Relaxed surfaces of LiMg2SbP (Cm)

Miller indices refer to the conventional cell with roughly a = 16.1 Å, b = 4.3 Å, c = 6.7 Å, beta = 90.5°. A slab's termination, or an adsorbate's site, needn't be the most stable one. Unless it was free, the lattice is the bulk crystal's, which may come from another functional.

A (100) slab (4 Li, 8 Mg, 4 P and 4 Sb atoms), relaxed in r2SCAN+rVV10 with the first 8 atoms held:
20
Lattice="4.2996 0 0 0 6.5922 0 0 0 28.419" pbc="T T F"
Li 0 1.658 11.454
Sb 2.15 0.036 12.287
Sb 2.15 3.192 12.44
Mg 0 4.997 13.211
Li 2.15 6.548 15.208
Mg 2.15 3.535 15.299
P 0 4.945 15.779
P 2.15 1.702 17.016
Li 0 6.568 7.31
Mg 0 3.761 7.487
P 2.15 5.062 7.644
P 0 1.787 8.932
Mg 2.15 0.266 9.47
Mg 2.15 3.316 9.641
Mg 0 0.219 17.462
Mg 0 3.203 17.709
Li 2.15 1.57 19.449
Sb 0 6.562 20.33
Sb 0 2.94 20.647
Mg 2.15 4.78 20.82

A (112) slab (8 Li, 16 Mg, 8 P and 8 Sb atoms), relaxed in r2SCAN+rVV10 with the first 20 atoms held:
40
Lattice="8.33 0 0 -2.1664 10.6165 0 0 0 23.2306" pbc="T T F"
Mg 0.629 3.33 9.739
P -0.495 5.766 9.764
Mg -0.601 8.418 9.955
Li 1.906 6.325 10.092
Sb 3.402 3.936 10.167
Sb 2.17 9.127 10.251
Mg 4.687 1.336 10.419
Li 4.992 9.753 10.676
P 7.168 1.875 10.806
Mg 6.161 4.286 10.912
Mg -0.481 6.586 12.319
P -1.605 9.022 12.344
Mg 0.456 1.058 12.534
Sb 2.292 7.192 12.746
Li 0.797 9.581 12.671
Sb 3.226 1.767 12.83
Mg 3.578 4.592 12.998
Li 6.049 2.392 13.255
P 6.059 5.131 13.385
Mg 5.051 7.543 13.491
P 0.578 2.576 7.27
Mg 1.592 0.285 7.414
Mg 0.841 5.03 7.519
Li 3.096 2.772 7.585
Sb 4.408 0.1 7.671
Sb 3.606 5.516 7.66
Mg 3.757 8.35 8.04
Li 6.119 6.691 8.201
Mg 7.162 1.06 8.308
P 6.097 9.256 8.253
Mg -0.455 4.131 14.735
P 7.909 1.665 14.865
Mg -1.503 9.811 14.919
Li 1.915 2.515 15.248
Sb 1.903 5.525 15.283
Sb 3.401 0.253 15.392
Mg 2.497 8.282 15.351
Mg 6.215 0.14 15.726
Li 4.711 5.975 15.867
P 4.949 8.421 15.926

A (111) slab (6 Li, 12 Mg, 6 P and 6 Sb atoms), relaxed in r2SCAN+rVV10 with the first 10 atoms held:
30
Lattice="7.8704 0 0 1.1185 8.2546 0 0 0 24.2454" pbc="T T F"
Li 6.659 7.441 10.671
Mg 1.553 1.544 11.174
Mg 4.186 5.283 11.156
P 4.142 7.792 11.7
Sb 1.499 4.349 11.778
P 7.003 0.737 12.003
Li 6.91 3.174 12.498
Mg 1.786 7.095 12.597
Mg 4.571 0.961 13.06
Sb 4.377 3.783 13.574
Li 8.822 8.129 7.577
Mg 6.071 6.155 7.92
Mg 3.65 2.37 8.031
Sb 3.491 5.228 8.055
P 5.235 0.36 8.211
P 1.33 1.506 8.586
Li 1.224 3.935 8.752
Mg 3.96 7.868 9.146
Mg 6.826 1.767 9.616
Sb 6.834 4.621 10.124
Li 4.425 6.647 14.056
Mg 7.134 0.777 14.627
Mg 2.07 4.61 14.794
P 1.906 7.08 15.178
P 5.928 8.174 15.413
Sb 7.504 3.402 15.744
Mg 7.429 6.251 15.733
Li 4.756 2.354 16.036
Mg 2.469 0.334 16.202
Sb 2.038 2.941 17.148

A (11-1) slab (6 Li, 12 Mg, 6 P and 6 Sb atoms), relaxed in r2SCAN+rVV10 with the first 10 atoms held:
30
Lattice="7.8704 0 0 -1.2304 8.2386 0 0 0 24.2245" pbc="T T F"
Mg 1.553 3.112 10.678
Li 5.541 0.765 11.227
Li 6.91 5.15 11.18
P 7.003 2.735 11.772
Sb 4.377 6.16 11.895
P 3.023 1.521 12.008
Mg 4.571 3.388 12.632
Mg 1.837 7.258 12.586
Mg 0.668 1.273 13.117
Sb -0.85 6.678 13.547
Li 7.663 0.062 7.795
Li 0.799 4.427 7.793
Mg 3.923 2.819 7.936
Sb 5.923 4.949 7.948
P 1.45 2.092 8.301
P 5.283 0.786 8.539
Mg 4.058 6.613 8.973
Mg 6.877 2.563 9.2
Mg 2.939 0.499 9.608
Sb 1.581 5.897 10.1
Mg 7.134 3.858 14.133
Li 3.298 1.499 14.642
Li 4.865 5.87 15.013
P 4.79 3.44 15.172
P 0.806 2.325 15.521
Sb 2.328 7.012 15.709
Mg 2.496 4.166 15.784
Mg -0.498 8.049 16.017
Mg 6.265 1.916 16.376
Sb 4.678 7.547 17.272
